Relaxed structures from a DFT study of these cases:
- an O vacancy with added 2 H near the interface of amorphous Al2O3 on bixbyite In2O3(001)
- an O vacancy near the interface of amorphous Al2O3 on bixbyite In2O3(001)

They can include metastable forms and reference structures, such as a clean host or a free molecule. Learned potentials proposed many of the starting structures, and made any amorphous part.

A periodic cell (Al44H2In48O137, charge +3, net moment 1 μB), relaxed in HSE06:
231
Lattice="10.1571 0 0 0 10.1571 0 0 0 26.5713" pbc="T T T"
O 6.466 4.009 0.158
O 1.968 4.551 0.284
O 3.874 9.497 0.359
In 2.691 7.795 0.934
In 0.218 9.844 1.045
In 7.879 2.7 1.084
In 0.082 4.976 1.059
In 7.604 7.768 1.11
In 5.299 0.589 1.224
In 2.71 2.807 1.212
In 5.333 5.439 1.226
O 9.312 1.242 2.082
O 6.314 9.106 2.11
O 4.188 4.061 2.231
O 1.18 6.43 2.187
O 3.99 6.802 2.327
O 1.703 9.178 2.414
O 3.66 1.358 2.531
O 8.743 4.136 2.458
O 6.775 6.354 2.497
O 9.062 8.672 2.462
O 6.501 1.743 2.616
O 1.382 3.623 2.686
In 7.818 0.132 3.284
In 2.636 5.251 3.291
In 9.968 2.656 3.621
In 0.456 7.788 3.624
In 5.521 7.776 3.611
In 4.906 2.688 3.718
In 2.647 0.185 3.946
In 7.755 5.217 3.989
O 4.018 8.756 4.715
O 1.33 1.712 4.832
O 6.417 3.693 4.804
O 9.082 6.798 4.773
O 6.784 9.205 4.832
O 8.737 1.256 4.855
O 3.637 4.167 4.897
O 1.692 6.356 4.958
O 9.166 3.997 5.204
O 6.312 6.456 5.216
O 1.25 9.114 5.208
O 4.081 1.354 5.258
In 0.086 5.522 6.097
In 2.728 7.801 6.106
In 7.747 7.795 6.145
In 5.221 9.987 6.147
In 0.143 0.509 6.192
In 2.672 2.728 6.169
In 7.749 2.686 6.166
In 5.215 4.915 6.184
O 6.312 1.379 7.152
O 1.264 4.173 7.207
O 4.07 6.438 7.18
O 9.158 9.137 7.179
O 6.795 4.143 7.527
O 8.829 6.359 7.533
O 3.611 9.203 7.535
O 1.699 1.351 7.58
O 9.098 1.751 7.619
O 4.024 3.654 7.638
O 6.405 8.763 7.581
O 1.501 7.054 7.923
In 7.708 0.21 8.334
In 2.757 5.181 8.432
H 1.967 7.64 8.54
In 5.567 2.725 8.728
In 0.47 2.761 8.709
In 4.875 7.808 8.689
In 9.799 7.836 8.773
In 7.762 5.246 9.045
In 2.679 0.23 9.075
O 6.402 6.826 9.796
O 6.776 1.32 9.909
O 3.992 1.771 9.921
O 9.103 3.695 9.866
O 3.638 6.405 9.947
O 8.615 9.254 9.931
O 1.7 4.154 9.967
O 1.289 8.801 9.952
O 1.213 1.414 10.343
O 6.341 4.093 10.271
O 9.161 6.472 10.346
O 4.084 9.173 10.287
In 7.734 2.749 11.244
In 10.126 10.13 11.157
In 5.185 0.562 11.261
In 2.654 2.731 11.328
In 0.125 4.898 11.285
In 5.232 5.606 11.264
In 2.729 7.817 11.277
In 7.609 7.812 11.251
H 9.967 7.724 11.813
O 4.101 4.074 12.197
O 6.35 9.222 12.218
O 9.043 1.275 12.413
O 1.253 6.493 12.371
O 9.533 8.404 12.361
O 6.309 1.91 12.579
O 8.712 4.111 12.619
O 6.751 6.402 12.607
O 1.317 3.709 12.725
O 4.017 6.894 12.698
O 3.545 1.327 12.824
In 2.723 5.296 13.412
In 7.422 0.329 13.553
In 4.87 2.783 13.862
In 9.954 2.78 13.897
In 5.475 7.735 13.986
In 7.798 5.296 14.137
In 0.478 7.484 14.128
In 2.554 0.242 14.335
O 3.755 4.268 14.843
O 7.002 8.935 14.834
O 8.831 6.949 14.877
O 4.141 9.112 14.941
O 0.85 9.336 14.872
O 5.837 1.225 15.142
O 1.045 1.636 15.118
O 6.654 3.598 15.093
O 8.627 1.217 15.2
O 2.022 6.494 15.245
O 9.286 4.176 15.313
O 6.059 6.136 15.287
Al 7.218 2.072 15.833
Al 10.076 0.297 15.999
Al 8.005 8.092 15.952
Al 4.781 0.15 16.083
O 3.345 1.212 16.199
Al 6.074 4.758 16.336
O 1.571 3.911 16.438
Al 3.152 4.709 16.426
Al 1.889 2.114 16.743
Al 10.119 4.689 16.754
O 9.227 9.05 16.824
Al 1.735 6.982 16.935
O 4.694 3.981 17.149
O 0.09 6.402 17.228
O 7.515 4.851 17.428
O 7.121 7.606 17.369
O 0.644 1.05 17.509
O 7.256 2.066 17.57
O 5.593 9.883 17.553
O 2.957 5.957 17.686
O 1.496 8.417 17.941
O 9.756 3.858 18.34
Al 9.862 8.184 18.34
O 2.468 2.791 18.442
Al 7.644 6.316 18.424
Al 7.998 3.41 18.493
Al 4.199 3.153 18.636
Al 5.876 8.273 18.577
Al 6.495 0.796 18.733
O 4.154 7.962 18.919
Al 0.776 0.717 19.269
Al 2.62 8.695 19.317
O 4.993 1.742 19.381
Al 1.115 3.587 19.383
O 6.221 6.562 19.37
O 8.937 6.986 19.449
Al 3.442 6.201 19.479
O 6.829 9.396 19.59
O 9.754 9.553 19.562
O 2.466 0.239 19.724
O 6.913 3.893 19.745
O 4.314 4.53 19.702
O 7.723 1.454 20.005
O 0.339 2.186 20.185
O 1.896 4.884 20.247
O 2.143 7.312 20.273
Al 5.987 5.315 20.623
Al 8.255 9.841 20.655
Al 3.963 0.986 20.8
Al 6.538 2.561 20.96
O 4.341 6.29 21.201
Al 8.612 6.802 21.268
O 3.135 2.461 21.517
Al 3.75 4.204 21.464
Al 9.334 2.272 21.609
Al 1.696 6.159 21.638
O 5.575 1.224 21.744
O 7.358 5.686 21.726
O 5.498 3.95 21.825
O 7.926 8.385 21.791
O 3.755 9.509 21.773
O 9.213 0.534 21.998
O 10.091 6.125 22.002
O 7.817 2.948 22.116
Al 4.022 7.733 22.207
O 0.2 3.411 22.516
O 2.546 4.675 22.688
Al 1.87 2.868 22.842
O 2.433 7.353 22.847
O 1.514 0.991 22.956
Al 6.982 4.232 23.11
Al 2.955 0.011 23.209
Al 6.973 8.311 23.34
Al 0.033 0.081 23.404
Al 9.995 4.974 23.41
Al 5.755 1.193 23.495
O 5.255 7.746 23.486
O 0.148 8.58 23.957
O 6.928 10.032 23.978
O 4.129 0.935 24.125
O 6.195 2.737 24.174
O 8.469 4.692 24.172
O 6.157 5.398 24.174
O 7.985 7.402 24.433
Al 1.788 7.71 24.528
O 1.689 3.175 24.617
O 0.895 5.894 24.559
O 2.523 9.358 24.656
O 9.513 1.068 24.771
Al 4.863 6.371 24.888
Al 2.356 4.896 25.172
Al 7.525 5.832 25.243
O 4.138 4.609 25.326
Al 7.951 0.362 25.369
O 3.166 6.826 25.449
Al 9.485 7.791 25.394
Al 0.487 2.266 25.566
Al 5.287 3.28 25.577
Al 3.239 0.487 25.75
O 6.052 6.743 26.288
O 0.906 8.087 26.34
O 8.643 9.164 26.308
O 4.23 2.021 26.432
O 1.602 1.185 26.529
O 6.965 1.168 26.517
O 8.816 6.36 26.54
O 9.611 3.232 26.561

A periodic cell (Al44H2In48O137, charge +2), relaxed in HSE06:
231
Lattice="10.1571 0 0 0 10.1571 0 0 0 26.5713" pbc="T T T"
O 6.474 4.005 0.169
O 2 4.495 0.289
O 3.912 9.505 0.353
In 2.731 7.802 0.957
In 7.914 2.707 1.115
In 0.129 4.961 1.101
In 7.657 7.778 1.15
In 0.257 9.864 1.071
In 5.337 0.586 1.239
In 2.751 2.783 1.255
In 5.411 5.447 1.29
O 9.357 1.26 2.1
O 1.244 6.443 2.144
O 6.354 9.108 2.13
O 4.233 4.056 2.24
O 4.052 6.808 2.337
O 1.756 9.186 2.411
O 8.78 4.143 2.482
O 6.848 6.364 2.533
O 9.121 8.685 2.472
O 3.709 1.347 2.55
O 6.541 1.743 2.626
O 1.415 3.639 2.695
In 7.866 0.14 3.313
In 2.695 5.256 3.31
In 0.523 7.774 3.636
In 10.018 2.682 3.677
In 5.564 7.78 3.66
In 4.959 2.688 3.751
In 2.704 0.164 3.983
In 7.837 5.236 4.053
O 1.387 1.704 4.837
O 6.482 3.693 4.815
O 9.155 6.819 4.798
O 4.05 8.738 4.761
O 6.836 9.204 4.847
O 8.786 1.278 4.866
O 3.697 4.146 4.907
O 1.77 6.367 4.885
O 6.366 6.451 5.231
O 1.295 9.117 5.205
O 4.136 1.344 5.271
O 9.245 4.043 5.256
In 0.193 0.5 6.204
In 2.726 2.709 6.201
In 7.815 2.705 6.202
In 5.26 4.908 6.209
In 0.2 5.599 6.199
In 2.712 7.788 6.198
In 7.803 7.79 6.18
In 5.266 9.975 6.178
O 6.372 1.369 7.162
O 1.307 4.063 7.186
O 4.136 6.442 7.176
O 9.232 9.126 7.183
O 6.829 4.126 7.539
O 8.781 6.373 7.544
O 1.75 1.292 7.593
O 9.149 1.73 7.628
O 6.453 8.762 7.593
O 3.682 9.204 7.556
O 4.058 3.662 7.661
O 1.387 6.84 7.669
In 7.779 0.175 8.347
In 2.725 5.234 8.385
In 0.527 2.726 8.716
In 5.604 2.703 8.734
In 4.93 7.788 8.694
In 9.984 7.783 8.739
In 7.8 5.253 9.047
In 2.726 0.18 9.09
O 9.147 3.675 9.842
O 6.467 6.839 9.82
O 6.832 1.279 9.913
O 4.054 1.724 9.931
O 3.706 6.357 9.913
O 8.718 9.206 9.907
O 1.744 4.137 9.961
O 1.346 8.792 9.993
O 6.396 4.069 10.265
O 9.228 6.447 10.322
O 4.125 9.144 10.317
O 1.268 1.373 10.355
In 7.793 2.729 11.234
In 5.296 5.604 11.224
In 2.76 7.752 11.182
In 0.023 10.075 11.172
In 5.258 0.52 11.285
In 2.703 2.699 11.302
In 0.158 4.888 11.257
In 7.788 7.774 11.281
O 4.165 4.049 12.142
O 6.376 9.143 12.244
O 1.321 6.493 12.253
O 9.187 1.386 12.392
O 6.43 1.82 12.583
O 8.763 4.111 12.593
O 6.795 6.368 12.572
O 4.044 6.904 12.647
O 9.295 8.807 12.615
O 1.372 3.698 12.713
O 3.571 1.296 12.83
H 1.894 9.17 12.835
In 2.779 5.287 13.321
In 7.718 0.143 13.423
In 4.899 2.733 13.784
In 0.497 7.65 13.797
In 10.034 2.767 13.871
In 5.537 7.724 13.915
In 7.745 5.19 14.097
In 2.568 0.069 14.303
O 8.954 6.812 14.557
H 8.325 7.568 14.632
O 3.754 4.215 14.785
O 7.199 8.766 14.813
O 4.215 9.07 14.976
O 5.78 1.232 15.071
O 1.008 1.37 15.064
O 6.602 3.572 15.08
O 2.012 6.304 15.145
O 5.994 6.097 15.184
O 8.577 1.026 15.275
O 9.219 4.064 15.304
O 1.032 8.868 15.457
Al 7.187 2.026 15.775
Al 4.773 0.193 16.055
Al 10.084 0.156 16.106
Al 2.956 4.881 16.213
O 3.315 1.142 16.264
Al 5.905 4.75 16.256
O 1.501 3.84 16.363
Al 7.381 8.955 16.515
Al 1.545 7.283 16.63
Al 1.864 2.063 16.734
Al 10.087 4.731 16.667
O 9.034 9.143 17.043
O 0.003 6.463 17.112
O 4.513 4.103 17.156
O 6.098 10.036 17.206
O 7.332 4.919 17.387
O 0.628 1.01 17.54
O 7.203 2.16 17.53
O 2.761 6.12 17.516
O 6.869 7.624 17.469
O 1.376 8.377 18.097
O 9.623 3.859 18.215
O 2.35 2.77 18.433
Al 7.876 3.522 18.403
Al 7.492 6.32 18.421
Al 9.776 8.117 18.388
Al 4.075 3.173 18.603
O 4.192 8.593 18.617
Al 6.514 0.883 18.709
Al 5.812 8.205 18.82
Al 2.812 5.798 19.235
Al 0.721 0.637 19.303
O 4.92 1.722 19.278
Al 0.906 3.513 19.256
Al 2.652 8.697 19.303
O 8.829 6.936 19.441
O 6.141 6.592 19.52
O 6.753 9.467 19.599
O 9.679 9.496 19.643
O 6.842 3.943 19.738
O 4.002 4.528 19.747
O 2.376 0.209 19.84
O 7.701 1.475 20
O 1.421 4.999 19.971
O 0.25 2.144 20.153
O 2.469 7.211 20.283
Al 8.198 9.855 20.688
Al 3.957 0.967 20.782
Al 6.01 5.373 20.788
Al 6.559 2.58 20.963
Al 8.607 6.808 21.288
Al 9.321 2.253 21.607
O 3.189 2.467 21.56
Al 3.858 4.25 21.573
O 4.529 6.123 21.575
O 5.591 1.22 21.707
Al 1.686 6.201 21.656
O 5.557 3.887 21.835
O 7.44 5.64 21.79
O 7.859 8.377 21.79
O 3.811 9.47 21.784
O 9.184 0.526 22.023
O 10.101 6.193 22.027
O 7.826 2.93 22.131
Al 4.062 7.673 22.262
O 0.18 3.401 22.487
O 2.412 4.694 22.459
Al 1.851 2.852 22.777
O 1.526 0.974 22.927
O 2.426 7.381 22.851
Al 7.045 4.202 23.168
Al 2.981 10.156 23.196
Al 0.045 0.088 23.411
Al 10.036 4.971 23.407
Al 6.973 8.329 23.391
Al 5.771 1.199 23.471
O 5.264 7.786 23.588
O 0.161 8.592 23.965
O 6.955 10.057 23.986
O 4.151 0.94 24.11
O 6.228 2.729 24.184
O 8.526 4.687 24.206
O 6.213 5.394 24.196
O 8.012 7.416 24.449
O 0.949 5.887 24.548
O 1.697 3.21 24.552
Al 1.81 7.722 24.557
O 2.55 9.367 24.656
O 9.544 1.093 24.772
Al 4.902 6.366 24.902
O 4.14 4.588 25.202
Al 2.374 4.906 25.214
Al 7.569 5.844 25.269
Al 7.982 0.391 25.381
Al 9.505 7.822 25.416
O 3.192 6.814 25.475
Al 0.527 2.298 25.563
Al 5.3 3.286 25.577
Al 3.276 0.496 25.745
O 6.086 6.725 26.309
O 0.94 8.099 26.331
O 8.673 9.19 26.321
O 4.257 2.026 26.43
O 1.64 1.206 26.515
O 6.997 1.187 26.533
O 9.639 3.245 26.567
O 8.855 6.378 26.553

A periodic cell (Al44H2In48O137), relaxed in HSE06:
231
Lattice="10.1571 0 0 0 10.1571 0 0 0 26.5713" pbc="T T T"
O 9.576 3.174 0.007
O 6.502 3.957 0.199
O 1.948 4.49 0.19
O 3.868 9.425 0.352
In 2.66 7.729 0.938
In 0.106 4.923 1.047
In 0.213 9.803 1.095
In 7.879 2.655 1.158
In 2.72 2.8 1.204
In 5.332 5.395 1.226
In 7.612 7.719 1.155
In 5.272 0.531 1.266
O 9.311 1.213 2.117
O 1.192 6.405 2.138
O 6.316 9.065 2.136
O 4.192 4.019 2.239
O 4.001 6.764 2.31
O 1.718 9.132 2.419
O 3.654 1.327 2.541
O 8.761 4.123 2.487
O 6.777 6.31 2.517
O 9.074 8.635 2.477
O 6.492 1.696 2.643
O 1.378 3.62 2.653
In 7.827 0.104 3.338
In 2.65 5.229 3.314
In 9.987 2.676 3.681
In 0.49 7.74 3.652
In 5.517 7.739 3.663
In 4.914 2.667 3.76
In 2.662 0.148 3.985
In 7.798 5.22 4.054
O 1.354 1.704 4.82
O 6.441 3.681 4.818
O 9.109 6.809 4.807
O 4.012 8.717 4.752
O 8.75 1.273 4.867
O 3.66 4.136 4.906
O 1.735 6.355 4.886
O 6.793 9.179 4.857
O 6.328 6.438 5.234
O 1.256 9.11 5.204
O 4.098 1.329 5.27
O 9.212 4.04 5.262
In 0.16 0.503 6.216
In 2.69 2.707 6.219
In 7.777 2.704 6.219
In 5.221 4.906 6.232
In 0.156 5.605 6.232
In 2.678 7.786 6.216
In 7.765 7.786 6.215
In 5.232 9.967 6.202
O 6.341 1.369 7.164
O 1.281 4.076 7.197
O 4.104 6.449 7.203
O 9.195 9.134 7.19
O 6.8 4.139 7.55
O 3.644 9.21 7.545
O 1.721 1.288 7.551
O 9.117 1.747 7.626
O 8.748 6.388 7.561
O 6.418 8.765 7.62
O 4.024 3.679 7.664
O 1.345 6.854 7.669
In 7.759 0.188 8.396
In 2.692 5.265 8.437
In 0.488 2.75 8.728
In 5.568 2.717 8.755
In 4.881 7.808 8.753
In 9.973 7.827 8.793
In 2.677 0.187 9.097
In 7.771 5.277 9.08
O 6.433 6.848 9.849
O 6.786 1.317 9.913
O 4.011 1.745 9.91
O 9.108 3.708 9.858
O 8.739 9.264 9.942
O 1.708 4.176 9.978
O 3.65 6.407 9.971
O 1.335 8.81 10.009
O 1.237 1.434 10.256
O 6.357 4.096 10.282
O 9.21 6.47 10.326
O 4.103 9.169 10.302
In 5.207 0.552 11.3
In 2.664 2.693 11.324
In 7.749 2.769 11.265
In 0.138 4.904 11.3
In 5.277 5.618 11.296
In 2.745 7.808 11.32
In 7.766 7.815 11.291
In 0.09 10.135 11.306
O 4.125 4.045 12.162
O 6.321 9.161 12.205
O 9.052 1.445 12.351
O 1.214 6.418 12.416
O 6.389 1.845 12.603
O 8.755 4.164 12.641
O 6.834 6.402 12.621
O 9.198 8.785 12.63
H 1.208 0.52 12.733
O 1.359 3.664 12.734
O 4.085 6.802 12.7
O 3.646 1.321 12.796
H 2.224 8.694 12.838
In 7.666 0.16 13.41
In 2.74 5.263 13.404
In 4.916 2.753 13.815
In 9.983 2.754 13.887
In 0.371 7.687 13.863
In 5.488 7.776 13.938
In 2.458 0.184 14.191
In 7.861 5.319 14.166
O 3.831 4.243 14.827
O 6.983 8.965 14.844
O 8.909 6.961 14.932
O 4.114 9.147 14.917
O 6.72 3.599 15.073
O 8.639 1.146 15.183
O 5.779 1.293 15.175
O 1.026 1.599 15.174
O 0.945 9.171 15.156
O 6.079 6.158 15.275
O 2.184 6.312 15.336
O 9.351 4.168 15.356
Al 7.231 2.029 15.777
Al 7.989 8.1 15.932
Al 4.715 0.215 16.035
Al 10.093 0.263 16.05
O 3.306 1.223 16.29
Al 6.021 4.732 16.257
Al 3.124 4.893 16.319
O 1.627 3.929 16.513
Al 1.874 2.126 16.769
Al 0.037 4.732 16.773
Al 1.785 7.086 16.88
O 9.145 9.064 16.892
O 4.653 4.054 17.162
O 0.166 6.448 17.293
O 7.037 7.631 17.34
O 7.466 4.876 17.395
O 7.307 2.091 17.545
O 5.607 9.986 17.494
O 0.597 1.079 17.561
O 3.066 6.106 17.699
O 1.469 8.493 17.93
Al 9.837 8.136 18.308
Al 7.998 3.479 18.437
O 9.765 3.929 18.392
Al 7.459 6.319 18.391
Al 5.857 8.441 18.438
O 2.414 2.789 18.548
Al 4.137 3.201 18.616
Al 6.505 0.864 18.695
O 4.185 8.184 18.914
O 5.94 6.466 19.234
Al 0.73 0.708 19.29
Al 2.58 8.73 19.278
O 4.986 1.793 19.389
Al 3.842 6.388 19.36
O 8.768 6.975 19.415
Al 1.087 3.572 19.482
O 6.824 9.419 19.536
O 9.743 9.498 19.605
O 6.896 3.892 19.722
O 4.223 4.544 19.746
O 2.419 0.243 19.771
O 7.69 1.439 20.023
O 2.208 7.245 20.126
O 0.27 2.162 20.223
O 1.817 4.709 20.619
Al 5.917 5.256 20.62
Al 8.218 9.852 20.64
Al 3.934 0.983 20.785
Al 6.5 2.547 20.934
O 4.396 6.349 21.205
Al 8.513 6.821 21.229
O 3.092 2.401 21.54
Al 3.632 4.178 21.505
Al 1.58 6.291 21.464
O 5.551 1.202 21.747
Al 9.316 2.268 21.656
O 7.28 5.701 21.678
O 5.45 3.916 21.812
O 7.847 8.399 21.78
O 3.735 9.482 21.782
O 10.014 6.17 21.942
O 9.157 0.525 22.027
O 7.786 2.96 22.103
Al 4.009 7.721 22.233
O 0.211 3.392 22.576
O 2.371 7.294 22.761
Al 1.887 2.795 22.923
O 1.47 0.927 22.953
Al 6.919 4.207 23.105
O 2.783 4.455 23.052
Al 2.928 10.144 23.202
Al 10.148 0.042 23.412
Al 9.959 4.983 23.363
Al 6.928 8.314 23.351
Al 5.714 1.18 23.497
O 5.222 7.75 23.524
O 0.122 8.537 23.944
O 6.889 10.025 24.001
O 4.091 0.909 24.132
O 8.43 4.705 24.126
O 6.165 2.719 24.186
O 6.125 5.393 24.159
O 7.959 7.405 24.422
O 0.895 5.832 24.492
Al 1.762 7.63 24.498
O 2.52 9.285 24.627
O 1.684 2.998 24.689
O 9.477 1.014 24.791
Al 4.851 6.333 24.926
Al 2.41 4.762 25.031
Al 7.507 5.832 25.227
Al 7.914 0.33 25.402
O 3.155 6.771 25.372
Al 9.462 7.779 25.404
O 4.202 4.582 25.515
Al 0.456 2.18 25.624
Al 5.314 3.211 25.65
Al 3.213 0.418 25.759
O 6.065 6.713 26.292
O 0.896 8.036 26.311
O 8.622 9.134 26.331
O 4.22 1.949 26.448
O 6.93 1.149 26.539
O 8.808 6.335 26.517
O 1.574 1.085 26.567

A periodic cell (Al44H2In48O137, charge +1, net moment 1 μB), relaxed in HSE06:
231
Lattice="10.1571 0 0 0 10.1571 0 0 0 26.5713" pbc="T T T"
O 9.58 3.172 0.006
O 6.52 3.963 0.187
O 1.955 4.497 0.2
O 3.868 9.416 0.346
In 2.659 7.722 0.937
In 0.103 4.919 1.042
In 0.212 9.798 1.09
In 7.881 2.65 1.152
In 2.719 2.792 1.199
In 5.325 5.384 1.212
In 7.612 7.711 1.151
In 5.273 0.52 1.258
O 9.31 1.204 2.112
O 1.191 6.395 2.134
O 6.313 9.055 2.127
O 4.195 4.006 2.234
O 3.996 6.751 2.301
O 1.714 9.119 2.413
O 3.651 1.312 2.533
O 8.765 4.11 2.48
O 6.773 6.296 2.503
O 9.072 8.626 2.472
O 6.492 1.686 2.634
O 1.382 3.599 2.654
In 7.822 0.091 3.324
In 2.649 5.212 3.301
In 0.483 7.724 3.639
In 5.509 7.72 3.64
In 4.908 2.647 3.744
In 9.986 2.655 3.669
In 2.657 0.127 3.967
In 7.79 5.197 4.029
O 4.005 8.696 4.744
O 1.345 1.675 4.828
O 6.437 3.655 4.809
O 9.107 6.779 4.79
O 6.785 9.162 4.84
O 8.745 1.247 4.866
O 3.65 4.11 4.901
O 1.728 6.328 4.878
O 9.203 4.011 5.248
O 6.322 6.413 5.214
O 1.253 9.087 5.2
O 4.086 1.305 5.261
In 0.152 0.475 6.203
In 2.683 2.671 6.2
In 7.774 2.68 6.198
In 5.22 4.874 6.201
In 0.153 5.565 6.197
In 2.669 7.761 6.193
In 7.757 7.755 6.17
In 5.218 9.94 6.168
O 6.319 1.347 7.157
O 1.263 4.03 7.186
O 4.099 6.414 7.167
O 9.184 9.102 7.165
O 6.788 4.104 7.547
O 8.738 6.346 7.542
O 1.704 1.269 7.598
O 9.107 1.716 7.632
O 6.409 8.731 7.583
O 3.64 9.178 7.558
O 4.018 3.626 7.654
O 1.351 6.814 7.665
In 7.723 0.163 8.324
In 2.688 5.2 8.367
In 0.48 2.714 8.732
In 5.568 2.693 8.744
In 4.895 7.759 8.69
In 9.941 7.764 8.725
In 2.683 0.164 9.099
In 7.765 5.236 9.057
O 6.427 6.819 9.842
O 6.806 1.284 9.917
O 9.115 3.676 9.877
O 3.701 6.288 9.903
O 8.64 9.186 9.87
O 4.016 1.72 9.969
O 1.702 4.151 9.975
O 1.278 8.772 10.01
O 6.359 4.062 10.293
O 9.197 6.449 10.332
O 4.054 9.114 10.329
O 1.245 1.372 10.37
In 2.697 7.637 11.109
In 10.056 10.112 11.101
In 5.246 0.505 11.253
In 2.67 2.746 11.326
In 7.754 2.75 11.269
In 0.13 4.916 11.285
In 5.283 5.6 11.279
In 7.736 7.773 11.279
O 4.131 4.074 12.201
O 6.332 9.15 12.222
H 2.392 9.908 12.291
O 9.152 1.422 12.373
O 1.256 6.585 12.41
H 1.89 9.382 12.518
O 6.378 1.809 12.614
O 6.775 6.404 12.645
O 9.224 8.809 12.585
O 1.348 3.771 12.743
O 8.728 4.168 12.653
O 3.998 6.927 12.665
O 3.491 1.341 12.895
In 7.693 0.16 13.413
In 2.741 5.338 13.434
In 4.913 2.781 13.815
In 9.976 2.846 13.908
In 0.284 7.668 13.92
In 5.473 7.796 13.939
In 7.811 5.322 14.177
In 2.565 0.357 14.514
O 3.79 4.252 14.837
O 6.959 9.008 14.866
O 0.895 9.336 14.946
O 8.835 6.979 14.953
O 4.119 9.156 14.995
O 6.696 3.627 15.086
O 8.627 1.199 15.18
O 5.739 1.334 15.217
O 1.032 1.693 15.2
O 6.031 6.18 15.301
O 9.332 4.219 15.376
O 2.158 6.367 15.352
Al 7.21 2.059 15.795
Al 10.061 0.326 16.035
Al 7.956 8.14 15.961
Al 4.773 0.207 16.115
Al 6.019 4.758 16.298
Al 3.127 4.891 16.345
O 3.301 1.205 16.387
O 1.61 3.967 16.543
Al 0.009 4.751 16.811
O 9.184 9.082 16.848
Al 1.864 2.181 16.854
Al 1.79 7.055 16.941
O 4.646 4.049 17.171
O 0.15 6.467 17.308
O 7.473 4.883 17.415
O 7.07 7.65 17.381
O 5.65 9.967 17.542
O 0.583 1.103 17.563
O 7.301 2.099 17.556
O 3.067 6.09 17.724
O 1.479 8.514 17.901
Al 9.838 8.16 18.31
O 9.759 3.94 18.419
Al 7.49 6.322 18.421
Al 7.994 3.471 18.472
Al 5.874 8.412 18.515
O 2.414 2.819 18.568
Al 6.512 0.87 18.734
Al 4.149 3.221 18.65
O 4.176 8.185 18.92
Al 0.721 0.727 19.305
O 5.968 6.504 19.255
Al 2.577 8.751 19.278
O 4.979 1.795 19.389
Al 3.811 6.4 19.396
O 8.794 6.994 19.433
Al 1.086 3.596 19.524
O 6.822 9.432 19.591
O 9.737 9.518 19.592
O 6.88 3.912 19.73
O 2.41 0.262 19.763
O 4.23 4.57 19.762
O 7.699 1.468 20.023
O 2.179 7.262 20.111
O 0.271 2.178 20.236
O 1.831 4.738 20.633
Al 5.919 5.285 20.641
Al 8.225 9.865 20.669
Al 3.941 0.997 20.8
Al 6.509 2.571 20.956
O 4.394 6.38 21.209
Al 8.525 6.836 21.251
O 3.095 2.417 21.538
Al 3.642 4.189 21.53
Al 1.575 6.318 21.475
Al 9.332 2.284 21.685
O 7.288 5.719 21.683
O 5.561 1.219 21.75
O 5.457 3.935 21.823
O 7.866 8.411 21.799
O 3.734 9.498 21.776
O 9.168 0.538 22.031
O 10.019 6.176 21.955
O 7.8 2.978 22.11
Al 4.015 7.742 22.253
O 0.229 3.409 22.584
O 2.373 7.313 22.758
Al 1.901 2.805 22.944
O 1.473 0.939 22.951
Al 6.925 4.209 23.127
O 2.803 4.46 23.073
Al 2.926 10.153 23.203
Al 10.156 0.045 23.421
Al 9.963 4.992 23.38
Al 6.937 8.318 23.364
Al 5.719 1.182 23.504
O 5.23 7.764 23.532
O 0.124 8.54 23.942
O 6.898 10.031 24
O 4.093 0.916 24.127
O 8.434 4.704 24.136
O 6.168 2.725 24.185
O 6.127 5.402 24.158
O 7.966 7.4 24.425
O 0.901 5.84 24.496
Al 1.762 7.635 24.503
O 2.523 9.288 24.622
O 1.693 3.004 24.702
O 9.482 1.019 24.79
Al 4.859 6.338 24.932
Al 2.423 4.777 25.048
Al 7.507 5.829 25.24
Al 7.921 0.332 25.404
O 3.157 6.764 25.359
Al 9.466 7.775 25.405
O 4.217 4.586 25.539
Al 0.462 2.18 25.628
Al 5.322 3.207 25.657
Al 3.215 0.417 25.761
O 6.07 6.717 26.292
O 0.903 8.034 26.304
O 8.628 9.134 26.328
O 4.224 1.945 26.445
O 6.927 1.152 26.53
O 8.814 6.333 26.519
O 1.577 1.081 26.566
